Relaxed surfaces of ZnSb3Ti2 (P-4m2)

Miller indices refer to the conventional cell with roughly a = 3.8 Å, c = 8.3 Å. A slab's termination, or an adsorbate's site, needn't be the most stable one. Unless it was free, the lattice is the bulk crystal's, which may come from another functional.

A (001) slab (24 Sb, 16 Ti and 8 Zn atoms), relaxed in RPBE:
48
Lattice="7.7735 0 0 0 7.7735 0 0 0 29.3073" pbc="T T F"
Sb 0 1.943 7.458
Sb 3.887 1.943 7.458
Sb 0 5.83 7.458
Sb 3.887 5.83 7.458
Ti 1.943 0 8.272
Ti 5.83 0 8.272
Ti 1.943 3.887 8.272
Ti 5.83 3.887 8.272
Zn 0 0 10.47
Zn 3.887 0 10.47
Sb 1.943 1.943 10.502
Sb 5.83 1.943 10.502
Zn 0 3.887 10.47
Zn 3.887 3.887 10.47
Sb 1.943 5.83 10.502
Sb 5.83 5.83 10.502
Ti 0 1.943 12.679
Ti 3.887 1.943 12.679
Ti 0 5.83 12.679
Ti 3.887 5.83 12.679
Sb 1.943 0 13.605
Sb 5.83 0 13.605
Sb 1.943 3.887 13.605
Sb 5.83 3.887 13.605
Sb 0 1.943 15.703
Sb 3.887 1.943 15.703
Sb 0 5.83 15.703
Sb 3.887 5.83 15.703
Ti 1.943 0 16.628
Ti 5.83 0 16.628
Ti 1.943 3.887 16.628
Ti 5.83 3.887 16.628
Zn 0 0 18.837
Zn 3.887 0 18.837
Sb 1.943 1.943 18.805
Sb 5.83 1.943 18.805
Zn 0 3.887 18.837
Zn 3.887 3.887 18.837
Sb 1.943 5.83 18.805
Sb 5.83 5.83 18.805
Ti 0 1.943 21.035
Ti 3.887 1.943 21.035
Ti 0 5.83 21.035
Ti 3.887 5.83 21.035
Sb 1.943 0 21.849
Sb 5.83 0 21.849
Sb 1.943 3.887 21.849
Sb 5.83 3.887 21.849

A (001) slab with H added as an adsorbate (1 H, 24 Sb, 16 Ti and 8 Zn atoms), relaxed in RPBE with the first 24 atoms held:
49
Lattice="7.7735 0 0 0 7.7735 0 0 0 29.3073" pbc="T T F"
Sb 0 1.943 6.208
Sb 3.887 1.943 6.208
Sb 0 5.83 6.208
Sb 3.887 5.83 6.208
Ti 1.943 0 7.022
Ti 5.83 0 7.022
Ti 1.943 3.887 7.022
Ti 5.83 3.887 7.022
Zn 0 0 9.22
Zn 3.887 0 9.22
Zn 0 3.887 9.22
Zn 3.887 3.887 9.22
Sb 1.943 1.943 9.252
Sb 5.83 1.943 9.252
Sb 1.943 5.83 9.252
Sb 5.83 5.83 9.252
Ti 0 1.943 11.429
Ti 3.887 1.943 11.429
Ti 0 5.83 11.429
Ti 3.887 5.83 11.429
Sb 1.943 0 12.355
Sb 5.83 0 12.355
Sb 1.943 3.887 12.355
Sb 5.83 3.887 12.355
Sb 0 1.956 14.434
Sb 0 5.817 14.434
Sb 3.887 1.959 14.455
Sb 3.887 5.814 14.455
Ti 1.955 0 15.37
Ti 5.819 0 15.37
Ti 1.948 3.887 15.42
Ti 5.826 3.887 15.42
Zn 0 0 17.342
Zn 3.887 0 17.594
Sb 1.945 1.928 17.587
Sb 5.828 1.928 17.587
Sb 1.945 5.845 17.587
Sb 5.828 5.845 17.587
Zn 0 3.887 17.657
Zn 3.887 3.887 17.663
H 0 0 19.124
Ti 0 1.761 19.813
Ti 3.887 1.967 19.847
Ti 3.887 5.806 19.847
Ti 0 6.012 19.813
Sb 1.856 3.887 20.55
Sb 5.917 3.887 20.55
Sb 2.072 0 20.925
Sb 5.702 0 20.925

A (001) slab with H added as an adsorbate (1 H, 24 Sb, 16 Ti and 8 Zn atoms), relaxed in RPBE with the first 24 atoms held:
49
Lattice="7.7735 0 0 0 7.7735 0 0 0 29.3073" pbc="T T F"
Sb 0 1.943 6.208
Sb 3.887 1.943 6.208
Sb 0 5.83 6.208
Sb 3.887 5.83 6.208
Ti 1.943 0 7.022
Ti 5.83 0 7.022
Ti 1.943 3.887 7.022
Ti 5.83 3.887 7.022
Zn 0 0 9.22
Zn 3.887 0 9.22
Zn 0 3.887 9.22
Zn 3.887 3.887 9.22
Sb 1.943 1.943 9.252
Sb 5.83 1.943 9.252
Sb 1.943 5.83 9.252
Sb 5.83 5.83 9.252
Ti 0 1.943 11.429
Ti 3.887 1.943 11.429
Ti 0 5.83 11.429
Ti 3.887 5.83 11.429
Sb 1.943 0 12.355
Sb 5.83 0 12.355
Sb 1.943 3.887 12.355
Sb 5.83 3.887 12.355
Sb 0.003 1.948 14.452
Sb 3.884 1.948 14.452
Sb 0.003 5.825 14.452
Sb 3.884 5.825 14.452
Ti 1.943 0 15.376
Ti 5.83 0 15.383
Ti 1.943 3.887 15.404
Ti 5.83 3.887 15.375
Sb 5.83 1.957 17.547
Sb 5.83 5.816 17.547
Zn 3.911 0 17.619
Zn 7.749 0 17.619
Sb 1.943 1.914 17.593
Zn 0.013 3.887 17.615
Zn 3.874 3.887 17.615
Sb 1.943 5.86 17.593
Ti 3.901 1.947 19.801
Ti 7.76 1.947 19.801
Ti 3.901 5.827 19.801
Ti 7.76 5.827 19.801
Sb 5.83 0 20.56
Sb 1.943 3.887 20.623
Sb 5.83 3.887 20.558
Sb 1.943 0 20.866
H 1.943 0 22.597

A (001) slab with CH3 added as an adsorbate (1 C, 3 H, 24 Sb, 16 Ti and 8 Zn atoms), relaxed in RPBE with the first 24 atoms held:
52
Lattice="7.7735 0 0 0 7.7735 0 0 0 29.3073" pbc="T T F"
Sb 0 1.943 6.208
Sb 3.887 1.943 6.208
Sb 0 5.83 6.208
Sb 3.887 5.83 6.208
Ti 1.943 0 7.022
Ti 5.83 0 7.022
Ti 1.943 3.887 7.022
Ti 5.83 3.887 7.022
Zn 0 0 9.22
Zn 3.887 0 9.22
Zn 0 3.887 9.22
Zn 3.887 3.887 9.22
Sb 1.943 1.943 9.252
Sb 5.83 1.943 9.252
Sb 1.943 5.83 9.252
Sb 5.83 5.83 9.252
Ti 0 1.943 11.429
Ti 3.887 1.943 11.429
Ti 0 5.83 11.429
Ti 3.887 5.83 11.429
Sb 1.943 0 12.355
Sb 5.83 0 12.355
Sb 1.943 3.887 12.355
Sb 5.83 3.887 12.355
Sb 0.003 1.947 14.451
Sb 3.884 1.946 14.451
Sb 0.004 5.826 14.451
Sb 3.883 5.827 14.451
Ti 1.943 0 15.375
Ti 5.831 -0.001 15.376
Ti 1.944 3.886 15.403
Ti 5.83 3.887 15.373
Sb 5.83 1.956 17.541
Sb 5.83 5.817 17.541
Zn 3.911 0 17.632
Zn 7.749 0 17.635
Sb 1.943 1.913 17.587
Zn 0.013 3.886 17.608
Zn 3.874 3.886 17.61
Sb 1.943 5.859 17.586
Ti 3.894 1.943 19.794
Ti 7.766 1.937 19.794
Ti 3.896 5.836 19.794
Ti 7.764 5.841 19.793
Sb 5.833 3.889 20.542
Sb 5.828 0.003 20.572
Sb 1.942 3.89 20.622
Sb 1.948 7.772 20.866
C 1.944 7.765 23.083
H 2.938 0.29 23.434
H 1.187 0.701 23.435
H 1.707 6.753 23.428
